Relaxed crystal structures

Cu2GeO3 (Cc), relaxed in HSE06:
{"group": "Cc", "cell": {"a": 5.73, "b": 10.561, "c": 5.401, "beta": 108.78}, "sites": [["Cu", "4a", 0, 0.1164, 0], ["Cu", "4a", 0.173, 0.1915, 0.6094], ["Ge", "4a", 0.5508, 0.0825, 0.4451], ["O", "4a", 0.1742, 0.4635, 0.2837], ["O", "4a", 0.1824, 0.2741, 0.9154], ["O", "4a", 0.2324, 0.0796, 0.3665]]}

Cu2HfO3 (Cm), relaxed in HSE06:
{"group": "Cm", "cell": {"a": 5.647, "b": 9.844, "c": 6.175, "beta": 107.6}, "sites": [["Hf", "4b", 0, 0.3343, 0], ["Cu", "2a", 0.0595, 0, 0.2074], ["Cu", "2a", 0.4983, 0, 0.5083], ["Cu", "4b", 0.0074, 0.1873, 0.5075], ["O", "2a", 0.4339, 0, 0.1967], ["O", "2a", 0.5431, 0, 0.815], ["O", "4b", 0.8823, 0.1836, 0.1953], ["O", "4b", 0.1378, 0.199, 0.8164]]}

Au2SiO3 (P41), relaxed in HSE06:
{"group": "P4_1", "cell": {"a": 9.835, "c": 5.007}, "sites": [["Au", "4a", 0.1229, 0.1669, 0.125], ["Au", "4a", 0.6259, 0.3365, 0.1291], ["Si", "4a", 0.435, 0.066, 0.0508], ["O", "4a", 0.2738, 1.0412, -0.0014], ["O", "4a", 0.4659, 0.2261, 0.0001], ["O", "4a", 0.4757, 0.0281, 0.354]]}

Cu2TiO3 (Fd-3m), relaxed in HSE06:
{"group": "Fd-3m", "origin": 2, "cell": {"a": 8.493}, "sites": [["Ti", "8a", 0.125, 0.125, 0.125], ["O", "16c", 0, 0, 0], ["O", "8b", 0.375, 0.375, 0.375], ["Cu", "16d", 0.5, 0.5, 0.5]]}

Cu2SiO3 (P6/mmm), relaxed in HSE06:
{"group": "P6/mmm", "cell": {"a": 15.662, "c": 6.272}, "sites": [["Si", "6l", 0.3969, 0.7938, 0], ["O", "6l", 0.2777, 0.5554, 0], ["O", "12o", 0.4318, 0.8636, 0.2093], ["Cu", "6m", 0.4262, 0.8524, 0.5], ["Cu", "6i", 0.5, 0, 0.2104]]}

Cu2SiO3 (P63/mmc), relaxed in HSE06:
{"group": "P6_3/mmc", "cell": {"a": 10.228, "c": 8.642}, "sites": [["Cu", "12i", 0.2785, 0, 0], ["Si", "6h", 0.2362, 0.4724, 0.25], ["O", "6h", 0.4193, 0.8386, 0.25], ["O", "12k", 0.1853, 0.3706, 0.0948]]}

Cu2GeO3 (P63/mmc), relaxed in HSE06:
{"group": "P6_3/mmc", "cell": {"a": 10.763, "c": 8.425}, "sites": [["Cu", "12i", 0.2752, 0, 0], ["Ge", "6h", 0.2354, 0.4708, 0.25], ["O", "6h", 0.4228, 0.8456, 0.25], ["O", "12k", 0.1834, 0.3668, 0.0784]]}

Cu2TiO3 (P63/mmc), no spin, relaxed in HSE06:
{"group": "P6_3/mmc", "cell": {"a": 10.673, "c": 9.396}, "sites": [["Cu", "12i", 0.2601, 0, 0], ["Ti", "6h", 0.2292, 0.4584, 0.25], ["O", "6h", 0.4242, 0.8484, 0.25], ["O", "12k", 0.1737, 0.3474, 0.0918]]}

Cu2TiO3 (P63/mmc), relaxed in HSE06:
{"group": "P6_3/mmc", "cell": {"a": 10.673, "c": 9.397}, "sites": [["Cu", "12i", 0.2601, 0, 0], ["Ti", "6h", 0.2292, 0.4584, 0.25], ["O", "6h", 0.4242, 0.8484, 0.25], ["O", "12k", 0.1737, 0.3474, 0.0918]]}

Cu2SiO3 (Cmc21), relaxed in r2SCAN:
{"group": "Cmc2_1", "cell": {"a": 10.772, "b": 5.874, "c": 5.095}, "sites": [["Cu", "8b", 0.2466, 0.2474, 0], ["Si", "4a", 0, 0.1506, 0.302], ["O", "4a", 0, 0.0691, 0.6076], ["O", "8b", 0.1266, 0.2951, 0.2547]]}

Cu2SiO3 (Amm2), relaxed in r2SCAN:
{"group": "Amm2", "cell": {"a": 6.236, "b": 14.555, "c": 4.86}, "sites": [["Cu", "4c", 0.2105, 0, -0.0049], ["Cu", "4e", 0.5, 0.1339, 0], ["Si", "4d", 0, 0.1882, 0.0606], ["O", "4d", 0, 0.2181, 0.3814], ["O", "8f", 0.2098, 0.1265, -0.0081]]}

Cu2SiO3 (P-3), relaxed in r2SCAN:
{"group": "P-3", "cell": {"a": 11.652, "c": 6.11}, "sites": [["Si", "6g", 0.2812, 0.0312, 0.004], ["O", "6g", 0.2467, 0.1455, 0.0628], ["O", "6g", 0.3463, 1.0038, 0.218], ["O", "6g", 0.3855, 0.0769, 0.8011], ["Cu", "6g", 0.4814, 0.9656, 0.2069], ["Cu", "6g", 0.3594, 0.0401, 0.5089]]}

Cu2SiO3 (P-42m), relaxed in HSE06:
{"group": "P-42m", "cell": {"a": 10.082, "c": 6.274}, "sites": [["Cu", "4i", 0.302, 0, 0], ["Cu", "4m", 0, 0.5, 0.2897], ["Si", "4k", 0.2228, 0, 0.5], ["O", "4n", 0.1303, 0.1303, 0.4915], ["O", "8o", 0.0046, 0.3165, 0.7096]]}

Cu2SiO3 (Immm), no spin, relaxed in HSE06:
{"group": "Immm", "cell": {"a": 13.253, "b": 12.335, "c": 14.754}, "sites": [["Cu", "8m", 0.1335, 0, 0.1606], ["Cu", "8m", 0.3179, 0, 0.3742], ["Cu", "16o", 0.2251, 0.148, 0.2682], ["Si", "16o", 0.1163, 0.2518, 0.1047], ["O", "8l", 0, 0.2896, 0.1171], ["O", "8n", 0.1346, 0.2177, 0], ["O", "16o", 0.3108, 0.1482, 0.3673], ["O", "16o", 0.1408, 0.148, 0.1683]]}

Cu2SiO3 (Immm), relaxed in r2SCAN:
{"group": "Immm", "cell": {"a": 7.972, "b": 12.196, "c": 16.593}, "sites": [["Cu", "8m", 0.1755, 0, 0.1347], ["Cu", "8m", 0.1768, 0, 0.3678], ["Cu", "16o", 0.1789, 0.1494, 0.2523], ["Si", "16o", 0.1903, 0.2632, 0.0919], ["O", "8l", 0, 0.3108, 0.0918], ["O", "8n", 0.2506, 0.2432, 0], ["O", "16o", 0.187, 0.1495, 0.3638], ["O", "16o", 0.1977, 0.1485, 0.1412]]}

Cu2SiO3 (P41), relaxed in HSE06:
{"group": "P4_1", "cell": {"a": 9.267, "c": 4.99}, "sites": [["Cu", "4a", 0.1125, 0.1569, 0.125], ["Cu", "4a", 0.6169, 0.3474, 0.1286], ["Si", "4a", 0.4307, 0.0705, 0.0519], ["O", "4a", 0.2603, 0.0424, 0.0004], ["O", "4a", 0.4661, 0.2394, 0.0016], ["O", "4a", 0.4731, 0.031, 0.3582]]}

Cu2SiO3 (P212121), relaxed in HSE06:
{"group": "P2_12_12_1", "cell": {"a": 4.988, "b": 9.19, "c": 9.314}, "sites": [["Cu", "4a", 0.0122, 0.6316, 0.1612], ["Cu", "4a", 0.2635, 0.6005, 0.8898], ["Si", "4a", 0.1995, 0.3186, 0.0717], ["O", "4a", 0.1618, 0.4917, 0.0454], ["O", "4a", 0.1387, 0.2824, 0.2386], ["O", "4a", 0.5053, 0.2754, 0.0319]]}
